Relaxed point defects in ScTaFe4 (P-6m2)

Each is one defect in a periodic cell, named by the atoms that it adds and removes. Nearby atoms may have rearranged, and its site needn't be the most stable one. Unless it was free, the lattice is the bulk crystal's, which may come from another functional.

One Sc vacancy (Fe32Sc7Ta8, net moment 61.5 μB), relaxed in r2SCAN:
47
Lattice="-4.923 0 7.9875 -4.923 0 -7.9875 4.923 -8.5268 0" pbc="T T T"
Fe -3.695 -2.096 -7.953
Fe 0 -8.515 -6.502
Sc -2.46 -4.25 -6.469
Fe -1.195 -7.959 -4.041
Fe 1.195 -7.959 -4.041
Fe -2.445 -5.677 -3.998
Fe -1.232 -3.569 -3.995
Fe -3.678 -3.508 -3.987
Ta -4.923 -5.67 -2.51
Ta 0 -5.716 -2.519
Ta -7.457 -1.423 -2.48
Ta -2.389 -1.423 -2.48
Fe -2.439 -7.123 -2.017
Fe 2.439 -7.123 -2.017
Fe -4.923 -2.787 -2.047
Fe 0 -2.84 -1.983
Sc -2.456 -4.262 -1.497
Sc -4.923 -0.019 -1.484
Fe -6.136 -6.396 0.002
Fe -3.709 -6.396 0.002
Fe -1.221 -6.382 0.005
Fe 1.222 -6.382 0.005
Fe -4.923 -4.267 -0.008
Fe 0 -4.251 0.034
Fe -6.167 -2.113 -0.004
Fe -3.678 -2.113 -0.004
Fe -1.228 -2.096 0.034
Fe -7.404 -0.001 0.015
Fe -2.441 -0.001 0.015
Sc 0 -8.509 1.508
Sc -2.463 -4.25 1.519
Fe -2.494 -7.117 2
Fe 2.495 -7.117 2
Fe -4.923 -2.837 2.002
Fe 0 -2.676 2.087
Ta -4.923 -5.804 2.472
Ta 0 -5.656 2.52
Ta -7.409 -1.378 2.459
Ta -2.436 -1.378 2.459
Fe -1.224 -7.831 3.993
Fe 1.225 -7.831 3.993
Fe -2.478 -5.677 3.989
Fe -3.69 -3.569 3.993
Fe -1.244 -3.508 4.001
Fe -4.923 -1.403 3.999
Sc -2.466 -4.262 6.491
Sc 0 -8.504 6.569

One Ta vacancy (Fe32Sc8Ta7, net moment 59 μB), relaxed in r2SCAN:
47
Lattice="-4.923 0 7.9875 -4.923 0 -7.9875 4.923 -8.5268 0" pbc="T T T"
Sc 0 -8.344 -6.422
Sc -2.301 -4.351 -6.424
Fe -1.247 -7.827 -3.987
Fe 1.247 -7.827 -3.987
Fe -2.48 -5.69 -3.984
Fe -3.666 -3.563 -4.01
Fe -1.228 -3.533 -3.971
Fe -4.923 -1.391 -4.013
Ta 0 -5.685 -2.721
Ta -4.923 -5.677 -2.537
Ta -7.385 -1.423 -2.5
Ta -2.461 -1.423 -2.5
Fe -2.459 -7.121 -2.01
Fe 2.459 -7.121 -2.01
Fe -4.923 -2.823 -2.026
Fe 0 -2.825 -1.972
Sc 0 -8.508 -1.516
Sc -2.442 -4.269 -1.501
Fe -3.698 -6.383 -0.082
Fe -4.923 -4.269 -0.093
Fe -1.217 -6.379 -0.012
Fe 1.217 -6.379 -0.012
Fe 0 -4.276 0.021
Fe -8.602 -2.126 0.025
Fe -6.168 -2.126 -0.012
Fe -3.678 -2.126 -0.012
Fe -1.244 -2.126 0.025
Fe -7.385 -0.015 -0.006
Fe -2.461 -0.015 -0.006
Sc -4.923 0.001 1.497
Sc -2.622 -4.351 1.563
Fe -2.408 -7.132 1.987
Fe 2.408 -7.132 1.987
Fe -4.923 -2.78 1.989
Fe 0 -2.841 1.992
Ta 0 -5.656 2.478
Ta -7.403 -1.432 2.492
Ta -2.443 -1.432 2.492
Fe -1.21 -7.828 3.997
Fe 1.21 -7.828 3.997
Fe -2.443 -5.69 4.004
Fe -1.257 -3.563 3.978
Fe -3.695 -3.533 4.016
Fe -4.923 -1.4 4.004
Sc -2.481 -4.269 6.486
Sc -4.923 0 6.501
Fe -1.225 -6.383 7.906

One Fe vacancy (Fe31Sc8Ta8, net moment 57.6 μB), relaxed in r2SCAN:
47
Lattice="-4.923 0 7.9875 -4.923 0 -7.9875 4.923 -8.5268 0" pbc="T T T"
Sc -2.461 -4.265 -6.52
Sc -4.944 -0.008 -6.465
Fe 1.237 -7.808 -4.101
Fe -1.214 -7.818 -3.974
Fe -2.461 -5.677 -3.97
Fe -3.679 -3.564 -3.989
Fe -1.244 -3.564 -3.989
Fe -4.919 -1.395 -3.994
Ta -4.922 -5.684 -2.509
Ta -0.001 -5.684 -2.509
Ta -7.384 -1.423 -2.492
Ta -2.461 -1.424 -2.513
Fe 2.461 -7.111 -2.072
Fe -4.919 -2.84 -1.998
Fe -0.004 -2.84 -1.998
Fe -2.461 -7.108 -1.911
Sc 0.005 -8.522 -1.496
Sc -2.461 -4.267 -1.485
Fe 1.215 -6.398 -0.022
Fe -4.915 -4.283 -0.002
Fe -0.008 -4.283 -0.002
Fe -8.605 -2.112 -0.002
Fe -6.164 -2.112 -0.002
Fe -3.681 -2.123 0.003
Fe -1.242 -2.123 0.003
Fe -2.461 -0.006 -0.017
Fe -2.461 -8.525 0.12
Fe -3.696 -6.397 0.116
Fe -1.227 -6.397 0.116
Sc -2.461 -4.246 1.526
Sc -4.902 -0.008 1.523
Fe 2.461 -7.105 1.995
Fe -4.925 -2.843 1.996
Fe 0.002 -2.843 1.996
Ta -4.993 -5.647 2.502
Ta 0.07 -5.647 2.502
Ta -7.384 -1.497 2.5
Ta -2.461 -1.421 2.518
Fe -1.237 -7.808 3.887
Fe -2.461 -5.697 3.887
Fe 1.214 -7.818 4.014
Fe -3.677 -3.571 3.993
Fe -1.246 -3.571 3.993
Fe -4.927 -1.395 3.994
Sc -0.005 -8.522 6.491
Sc -2.461 -4.273 6.459
Fe -1.215 -6.398 7.966
